Relaxed structures: amorphous Si28Ge15Sb9Se48

A learned potential made each cell by melting and quenching, and DFT then relaxed it at 0 K.

A cell of the glass, with its volume free (Ge15Sb8Se48Si28), relaxed in r2SCAN+rVV10:
99
Lattice="14.0395 0 0 0 14.0395 0 0 0 14.0395" pbc="T T T"
Se 2.884 7.661 0.151
Si 13.759 9.586 0.236
Se 4.67 11.278 0.211
Se 0.771 0.648 0.401
Se 4.81 0.803 0.508
Se 13.268 3.885 0.646
Si 12.792 1.591 0.713
Se 5.316 4.595 0.683
Si 9.519 0.337 0.87
Ge 8.048 7.386 0.973
Si 8.405 2.422 1.109
Si 6.063 2.521 1.333
Se 0.879 11.145 1.477
Si 6.608 11.486 1.465
Sb 10.98 5.213 1.742
Se 12.904 8.286 1.938
Se 9.951 10.459 2.048
Si 7.764 9.541 2.167
Ge 1.782 1.379 2.543
Se 1.875 5.667 2.483
Se 5.046 8.635 2.586
Ge 0.6 3.667 2.779
Si 11.912 1.339 2.858
Se 10.344 13.733 2.908
Se 8.572 5.877 3.003
Si 0.008 9.846 3.119
Si 8.144 3.496 3.188
Se 5.991 12.532 3.422
Ge 4.032 10.808 3.508
Se 6.1 2.573 3.66
Si 11.256 3.453 3.69
Se 13.769 0.438 3.92
Se 1.818 8.953 4.25
Se 8.055 9.102 4.406
Si 1.694 6.634 4.536
Si 5.906 8.393 4.667
Se 12.954 11.045 4.69
Ge 13.263 4.028 4.852
Se 9.43 3.243 5.045
Se 5.741 6.139 5.064
Sb 2.545 13.219 5.278
Se 3.145 3.75 5.57
Si 3.581 6.024 5.761
Ge 13.642 1.857 5.941
Se 4.636 9.811 5.882
Ge 6.693 11.814 6.048
Si 0.03 5.939 6.083
Se 12.571 7.671 6.398
Sb 0.97 10.928 6.35
Se 8.271 13.976 6.591
Se 11.509 1.156 6.817
Ge 1.6 0.944 7.013
Se 10.207 10.785 7.018
Ge 4.665 13.163 6.979
Si 3.092 2.684 7.608
Se 7.3 8.082 7.627
Ge 7.238 2.518 7.671
Ge 8.265 5.769 7.675
Se 3.179 7.068 7.742
Si 9.078 12.502 8.041
Si 1.3 5.816 8.134
Ge 5.061 1.305 8.179
Se 5.902 4.812 8.309
Si 8.836 9.511 8.414
Se 13.556 12.292 8.488
Si 12.093 7.088 8.605
Si 12.085 0.103 8.727
Se 3.724 11.757 8.743
Se 11.634 4.876 8.779
Si 0.935 0.001 9.099
Se 7.447 11.277 9.097
Se 1.835 3.854 9.168
Se 0.885 9.362 9.39
Si 0.124 7.213 9.665
Se 10.241 13.434 9.809
Se 8.018 2.569 10.138
Sb 10.488 8.478 10.114
Se 13.385 1.258 10.201
Sb 9.464 5.762 10.177
Ge 2.866 13.307 10.34
Si 6.26 4.008 10.394
Si 4.748 0.86 10.558
Se 4.301 9.161 10.869
Si 2.141 9.769 11.251
Se 4.421 3.015 11.407
Se 6.584 6.045 11.471
Se 0.064 6.611 11.889
Se 1.888 11.899 12.055
Se 8.678 11.048 12.543
Sb 6.573 0.77 12.561
Si 1.185 8.38 12.873
Se 12.195 10.686 13.01
Se 11.198 0.74 13.327
Sb 5.029 8.852 13.314
Sb 9.566 3.985 13.484
Se 9.985 7.736 13.593
Ge 7.288 5.434 13.693
Si 10.203 10.003 13.897
Ge 7.879 12.828 13.959

A cell of the glass, with its volume free (Ge15Sb10Se48Si28), relaxed in r2SCAN+rVV10:
101
Lattice="14.248 0 0 0 14.248 0 0 0 14.248" pbc="T T T"
Ge 0.906 6.611 0.24
Se 13.308 12.794 0.15
Se 7.43 10.069 0.505
Se 6.081 6.644 0.683
Se 3.251 4.13 0.802
Sb 9.93 5.841 0.792
Si 5.505 8.868 0.956
Ge 8.439 3.586 1.199
Si 2.027 8.458 1.237
Ge 2.544 1.812 1.392
Se 12.025 4.389 1.383
Se 0.119 9.793 1.539
Ge 5.037 1.528 1.682
Se 9.666 1.617 1.665
Si 13.559 5.996 1.934
Si 13.794 13.458 2.298
Se 13.661 1.524 2.585
Ge 6.401 3.406 2.602
Ge 12.98 8.21 2.749
Ge 5.833 5.782 2.883
Se 6.016 13.911 2.858
Se 5.137 9.457 3.147
Se 1.331 12.457 3.215
Si 9.734 6.375 3.34
Si 3.224 8.165 3.27
Se 11.789 12.95 3.395
Si 10.059 2.069 3.871
Se 0.307 5.302 3.917
Se 3.75 6.055 3.931
Si 10.859 8.353 3.992
Ge 2.215 0.338 4.117
Si 12.068 0.871 4.088
Se 9.167 9.934 4.13
Ge 7.588 6.65 4.388
Si 0.063 7.496 4.623
Si 4.527 14.078 4.631
Si 6.918 2.824 4.874
Sb 10.473 4.441 4.935
Se 1.893 8.829 4.998
Se 8.491 1.195 5.317
Se 2.846 3.291 5.542
Ge 4.848 1.968 5.83
Se 7.945 4.674 5.938
Ge 8.133 8.559 5.866
Se 12.747 0.763 6.255
Si 11.475 8.495 6.267
Se 5.501 12.753 6.311
Ge 1.952 14.057 6.552
Se 13.456 7.44 6.73
Ge 0.186 12.19 6.747
Sb 11.66 11.075 6.87
Se 4.341 9.695 6.991
Si 1.75 2.111 7.227
Sb 13.516 3.12 7.177
Ge 6.628 9.518 7.533
Sb 9.689 7.381 7.758
Si 3.945 13.641 7.828
Se 3.179 5.977 7.917
Se 1.149 10.278 8.122
Sb 10.223 13.384 8.218
Si 4.225 7.93 8.435
Sb 5.067 1.64 8.51
Se 6.432 7.41 8.704
Se 14.211 13.446 8.975
Se 2.75 2.632 9.201
Ge 7.729 10.773 9.366
Sb 7.603 13.406 9.432
Sb 12.227 9.965 9.467
Se 13.131 2.224 9.606
Se 0.205 5.965 9.689
Si 9.688 9.315 9.674
Si 1.484 11.82 9.693
Se 9.234 2.537 9.891
Se 3.647 12.571 9.867
Si 2.418 6.362 10.041
Se 3.137 8.503 10.364
Sb 11.971 12.661 10.421
Si 11.338 3.089 10.659
Se 11.28 5.325 11.11
Se 6.246 10.368 11.253
Se 3.507 5.181 11.676
Si 13.483 5.643 11.729
Se 0.76 11.011 11.745
Se 9.303 8.277 11.76
Si 8.319 13.539 11.944
Se 1.058 0.576 12.046
Se 4.599 1.501 12.034
Si 9.234 1.518 11.957
Si 8.052 10.04 12.53
Se 9.685 11.752 12.512
Se 11.37 1.873 12.634
Se 0.102 3.761 12.724
Se 13.495 7.541 12.977
Se 7.657 2.968 13.122
Si 1.011 12.836 13.135
Si 2.008 4.873 13.347
Si 2.887 0.775 13.443
Si 6.056 1.314 13.737
Se 6.998 13.503 13.801
Se 3.586 9.296 13.978
Se 3.062 12.803 14.105

A cell of the glass, with its volume free (Ge15Sb8Se48Si28), relaxed in r2SCAN+rVV10:
99
Lattice="14.0196 0 0 0 14.0196 0 0 0 14.0196" pbc="T T T"
Si 6.115 7.753 0.248
Se 1.971 11.779 0.203
Se 13.311 3.827 0.323
Se 6.549 3.907 0.287
Se 2.716 4.188 0.618
Si 13.744 11.8 0.688
Si 11.131 3.734 0.988
Se 13.234 9.625 1.086
Se 10.563 1.554 1.301
Si 6.005 5.783 1.485
Si 3.211 7.961 1.549
Se 9.641 8.529 1.457
Se 7.791 11.894 1.641
Se 5.134 9.216 1.722
Se 3.525 0.657 2.007
Si 3.717 5.698 1.981
Si 2.094 12.874 2.197
Se 13.87 13.134 2.577
Si 9.056 10.411 2.807
Sb 6.819 2.031 2.919
Se 10.751 4.953 2.896
Se 13.722 6.498 3.165
Se 2.033 8.923 3.238
Se 7.308 6.037 3.314
Se 10.948 11.46 3.504
Se 13.712 2.671 3.63
Sb 9.541 1.711 3.683
Si 12.683 4.677 4.074
Se 3.081 11.922 4.074
Si 3.91 0.018 4.17
Ge 2.974 5.155 4.165
Se 7.681 9.644 4.441
Si 6.677 4.146 4.502
Si 1.5 7.056 4.474
Si 1.574 3.315 4.767
Se 6.174 0.086 4.857
Se 10.913 7.86 5.114
Si 2.747 1.462 5.569
Se 8.693 4.357 5.686
Si 4.71 4.604 5.708
Ge 10.459 11.347 5.894
Se 4.814 8.22 6.315
Se 9.326 13.402 6.317
Ge 12.608 4.774 6.493
Sb 9.106 9.022 6.585
Sb 0.938 8.197 6.75
Se 1.318 0.311 6.948
Si 4.29 2.612 6.881
Ge 12.425 7.239 6.871
Se 5.509 11.465 6.937
Ge 0.891 4.152 6.965
Se 11.625 2.664 7.086
Ge 6.035 0.999 7.23
Si 4.482 6.193 7.355
Ge 8.021 6.256 7.374
Se 12.63 11.684 7.42
Ge 9.448 3.275 7.783
Si 5.001 9.609 8.12
Si 1.21 2.181 8.291
Sb 2.047 6.088 8.411
Ge 8.097 1.368 8.67
Sb 4.636 13.189 8.662
Ge 9.835 13.464 8.664
Se 6.137 5.546 8.758
Se 11.288 8.166 8.809
Ge 12.346 13.806 8.926
Se 3.4 2.73 8.989
Se 9.593 5.274 9.011
Si 11.782 10.387 9.137
Se 6.665 9.144 9.615
Se 3.209 9.686 9.558
Se 9.639 11.094 9.567
Si 0.25 1.805 10.402
Se 7.314 2.63 10.552
Se 13.375 10.397 10.773
Ge 6.269 12.929 10.761
Se 12.087 2.25 10.995
Si 4.917 9.331 11.107
Si 13.067 12.691 11.105
Se 1.095 13.795 11.137
Se 12.612 6.067 11.225
Se 1.243 3.616 11.44
Se 4.589 5.424 11.55
Si 6.198 1.045 11.796
Se 9.022 7.69 11.781
Sb 8.778 13.02 11.945
Si 13.125 4.035 12.09
Se 4.112 1.794 12.426
Si 4.504 7.499 12.547
Sb 5.109 11.431 12.675
Ge 11.082 6.854 12.949
Si 4.491 3.877 13.257
Se 12.246 12.883 13.293
Se 2.424 8.06 13.396
Ge 7.666 11.038 13.407
Se 9.827 4.819 13.5
Se 7.45 0.572 13.63
Si 8.173 8.69 13.638
Ge 11.369 9.433 13.586

A cell of the glass, with its volume free (Ge15Sb10Se48Si28), relaxed in r2SCAN+rVV10:
101
Lattice="14.2625 0 0 0 14.2625 0 0 0 14.2625" pbc="T T T"
Sb 14.192 3.244 0.077
Si 2.674 0.156 0.273
Si 9.23 0.663 0.277
Se 8.883 12.683 0.528
Si 11.694 3.435 0.688
Se 3.29 2.282 0.779
Si 6.439 5.037 0.842
Se 4.449 13.212 1.002
Si 7.384 1.869 1.089
Se 0.743 13.597 1.134
Se 8.301 6.343 1.304
Sb 14.136 9.38 1.315
Se 11.075 1.266 1.449
Se 11.896 10.764 1.502
Ge 5.146 1.221 1.884
Se 1.617 10.791 2.746
Se 5.632 4.256 2.824
Si 11.502 4.529 2.804
Ge 14.104 2.451 2.895
Si 9.187 5.112 3.047
Se 12.91 6.371 3.019
Ge 7.81 3.156 3.073
Se 2.022 7.309 3.385
Ge 0.762 0.166 3.47
Se 1.665 3.856 3.695
Se 12.962 13.153 3.878
Se 6.6 13.368 4.027
Ge 4.547 0.479 4.193
Si 0.553 5.742 4.188
Se 12.19 3.034 4.379
Si 1.478 9.283 4.453
Se 8.745 6.353 4.948
Se 13.593 9.243 5.278
Ge 7.538 2.489 5.401
Sb 10.116 13.136 5.503
Si 0.21 13.05 5.595
Se 4.273 6.156 5.736
Se 5.211 2.225 5.814
Si 6.155 12.62 6.134
Sb 3.482 12.726 6.116
Si 7.92 4.733 6.36
Sb 3.267 9.759 6.388
Se 6.773 10.449 6.372
Se 0.269 5.975 6.475
Si 14.151 10.937 6.702
Sb 9.099 1.144 7.017
Sb 9.291 10.733 7.007
Si 5.857 5.455 7.246
Ge 2.475 5.588 7.232
Se 13.706 0.261 7.264
Si 11.817 13.236 7.499
Se 2.741 3.346 7.947
Se 11.224 6.533 7.876
Si 7.207 13.836 7.853
Se 1.474 10.218 8.203
Se 12.446 11.151 8.205
Ge 9.308 5.179 8.344
Se 6.246 7.441 8.444
Sb 3.14 0.095 8.469
Si 4.792 4.02 8.786
Si 8.739 12.427 8.944
Se 2.596 6.914 9.336
Si 5.586 0.318 9.369
Se 10.62 13.785 9.41
Se 9.962 3.361 9.723
Si 8.013 6.726 9.676
Se 6.102 2.532 9.902
Se 13.417 8.312 10.104
Se 9.333 8.613 10.138
Ge 11.471 6.904 10.226
Se 4.592 9.924 10.282
Sb 1.754 12.755 10.416
Se 13.401 1.566 10.522
Si 4.073 5.46 10.492
Ge 1.026 5.327 10.904
Si 7.913 11.922 11.111
Ge 11.337 4.539 11.307
Ge 13.602 3.577 11.616
Se 7.541 5.646 11.621
Ge 3.929 11.81 11.615
Se 2.87 3.976 11.718
Si 7.992 9.658 11.812
Sb 5.948 13.552 11.75
Si 5.483 6.624 11.996
Si 5.75 8.957 11.98
Se 11.447 11.507 12.087
Se 2.088 0.511 12.271
Se 9.67 0.768 12.295
Si 13.968 8.347 12.331
Si 9.524 12.742 12.569
Se 1.217 6.774 12.867
Ge 13.793 0.715 12.968
Se 0.549 10.332 13.137
Se 10.275 4.46 13.461
Se 12.01 7.889 13.455
Se 6.857 3.3 13.668
Si 11.092 9.991 13.767
Se 8.865 9.426 13.936
Ge 3.317 11.101 13.952
Se 4.742 6.182 14.143
Se 5.278 9.701 14.08

A cell of the glass, with its volume free (Ge15Sb8Se48Si28), relaxed in r2SCAN+rVV10:
99
Lattice="14.1078 0 0 0 14.1078 0 0 0 14.1078" pbc="T T T"
Ge 2.695 4.056 0.056
Se 7.111 10.548 0.158
Ge 13.039 0.584 0.423
Ge 4.367 5.886 0.359
Si 11.35 12.918 0.57
Se 6.035 1.488 0.841
Se 3.36 9.591 0.879
Se 9.903 5.491 1.236
Ge 0.717 6.306 1.187
Se 9.28 13.576 1.258
Se 6.458 5.182 1.351
Si 2.906 7.391 1.486
Si 8.03 6.817 1.653
Sb 2.173 13.189 1.729
Si 8.47 11.467 1.807
Si 10.326 10.019 1.927
Se 12.238 11.327 1.957
Ge 0.569 1.149 2.187
Ge 1.58 3.476 2.243
Se 13.408 7.813 2.5
Si 5.094 1.694 2.892
Se 11.039 2.766 3.249
Se 3.921 3.648 3.223
Si 10.697 5.053 3.328
Ge 5.986 9.626 3.3
Se 4.061 13.852 3.388
Se 3.099 7.174 3.708
Se 7.356 11.724 3.721
Si 12.802 6.079 3.852
Si 8.487 7.456 3.897
Se 10.372 8.852 3.914
Ge 1.693 9.207 3.875
Si 0.295 4.37 4.081
Se 13.782 0.59 4.346
Se 3.933 10.785 4.385
Se 6.656 1.881 4.497
Si 12.882 2.658 4.618
Se 9.103 5.485 4.898
Se 6.833 8.253 5.194
Ge 5.006 3.451 5.581
Se 1.502 4.656 6.032
Se 12.757 6.786 6.038
Se 3.256 1.789 6.36
Se 1.669 8.795 6.399
Si 3.026 10.546 6.432
Ge 4.418 13.731 6.434
Se 1.943 12.611 6.621
Se 12.3 2.979 6.821
Si 13.575 4.865 7.044
Se 8.235 13.888 6.989
Se 9.194 10.456 7.516
Se 6.915 5.595 7.803
Se 12.856 9.753 7.845
Se 10.295 7.043 8.03
Sb 5.363 7.726 8.118
Se 4.483 10.686 8.188
Si 9.429 12.536 8.409
Se 11.614 13.288 8.377
Ge 4.115 2.642 8.64
Si 10.778 9.186 8.616
Si 7.245 0.363 8.984
Se 4.941 0.172 9.088
Se 7.893 2.552 9.205
Si 8.309 6.768 9.155
Si 12.967 11.603 9.193
Sb 1.294 12.648 9.239
Se 13.489 5.374 9.278
Se 1.71 2.224 9.378
Sb 1.494 8.181 9.554
Si 2.768 10.454 9.737
Sb 7.209 8.981 10.004
Sb 3.731 6.363 10.087
Se 8.236 12.936 10.354
Se 11.396 1.892 10.479
Si 0.738 3.921 10.485
Se 10.792 9.217 10.907
Ge 8.216 5.579 11.243
Si 7.373 3.288 11.335
Si 12.307 10.897 11.379
Ge 13.477 2.318 11.62
Se 5.102 3.068 11.577
Se 4.026 10.75 11.628
Se 10.527 5.322 11.874
Ge 1.888 5.298 12.105
Si 1.087 8.552 12.084
Si 10.54 3.08 12.19
Si 7.043 7.52 12.173
Sb 0.311 14.034 12.296
Si 4.745 7.072 12.412
Se 10.988 12.471 12.435
Si 3.319 8.909 12.818
Se 14.039 10.404 12.832
Se 14.005 6.737 12.907
Se 8.582 2.225 12.971
Sb 3.067 13.846 13.173
Ge 4.138 2.123 13.637
Se 12.275 2.894 13.821
Si 8.119 8.487 14.067
Se 10.419 8.829 14.09

A cell of the glass, with its volume free (Ge15Sb10Se48Si28), relaxed in r2SCAN+rVV10:
101
Lattice="14.25 0 0 0 14.25 0 0 0 14.25" pbc="T T T"
Se 10.526 9.148 0.025
Se 11.744 12.756 0.257
Si 9.261 3.106 0.376
Si 2.878 11.958 0.47
Ge 14.068 6.451 0.598
Ge 3.156 3.924 1.011
Sb 13.987 9.001 1.265
Se 9.43 1.035 1.436
Se 6.139 10.053 1.449
Si 7.631 11.753 1.549
Sb 10.151 5.203 1.604
Se 0.998 12.366 1.738
Se 4.941 5.348 1.83
Se 6.278 13.533 1.907
Se 3.633 1.643 1.981
Si 4.707 11.819 2.012
Sb 0.702 4.503 2.205
Sb 2.4 8.636 2.341
Se 9.552 11.465 2.725
Sb 11.604 3.133 2.891
Se 7.231 2.888 3.419
Ge 2.008 6.269 3.632
Ge 2.063 12.928 3.81
Si 2.599 0.992 3.87
Se 9.798 7.99 3.976
Ge 4.255 5.273 4.112
Se 0.501 1.842 4.166
Se 3.999 11.603 4.175
Se 11.771 14.016 4.168
Si 9.37 2.906 4.325
Si 9.139 10.096 4.545
Si 5.534 3.289 4.958
Se 12.385 4.402 5.034
Se 13.339 8.75 5.04
Se 6.929 10.165 5.013
Se 5.503 7.073 5.137
Si 10.076 0.876 5.257
Si 13.65 0.244 5.42
Se 8.179 13.889 5.46
Si 4.008 1.615 5.64
Ge 0.903 7.29 5.592
Se 0.603 12.561 5.675
Ge 10.151 4.513 5.939
Ge 10.162 7.05 6.183
Se 10.505 10.944 6.181
Se 2.403 8.864 6.564
Se 2.673 3.121 6.725
Se 6.456 3.944 6.935
Si 4.23 7.574 6.944
Si 12.419 7.768 6.912
Se 4.837 14.188 6.975
Si 9.086 12.564 7.068
Si 7.166 9.634 7.213
Si 10.935 1.298 7.368
Se 14.025 6.16 7.381
Se 13.231 1.197 7.463
Se 8.486 7.823 7.782
Si 4.4 3.978 7.956
Se 10.067 3.307 8.084
Se 5.231 9.164 8.26
Se 7.387 11.653 8.283
Se 3.55 6.02 8.516
Se 10.184 13.782 8.658
Ge 12.05 8.824 9.023
Si 4.308 0.538 9.13
Sb 14.076 10.542 9.154
Ge 9.947 10.085 9.467
Se 4.774 2.685 9.813
Se 2.275 13.949 9.793
Sb 12.993 4.11 10.036
Se 1.291 3.664 10.108
Ge 12.577 6.779 10.346
Se 5.663 13.673 10.594
Sb 0.64 8.076 10.819
Se 8.215 9.274 11.161
Se 11.178 11.586 11.218
Si 3.633 12.91 11.341
Se 9.301 4.643 11.44
Se 3.765 10.642 11.377
Ge 13.725 11.882 11.515
Se 9.915 0.789 11.843
Se 5.152 5.275 11.975
Si 10.887 6.484 12.041
Si 1.76 3.717 12.326
Si 12.628 3.677 12.606
Si 9.275 8.025 12.643
Si 10.436 2.873 12.651
Si 7.194 5.038 12.848
Ge 4.052 3.074 12.935
Sb 1.553 6.271 12.915
Ge 0.157 9.786 12.874
Si 2.52 10.096 13.268
Si 10.556 11.187 13.326
Se 0.129 2.426 13.428
Se 3.144 13.809 13.383
Se 8.398 12.217 13.534
Ge 11.983 5.57 13.938
Si 9.942 14.018 13.886
Se 7.081 3.1 14
Se 7.704 6.962 13.988
Sb 3.665 7.85 14.153
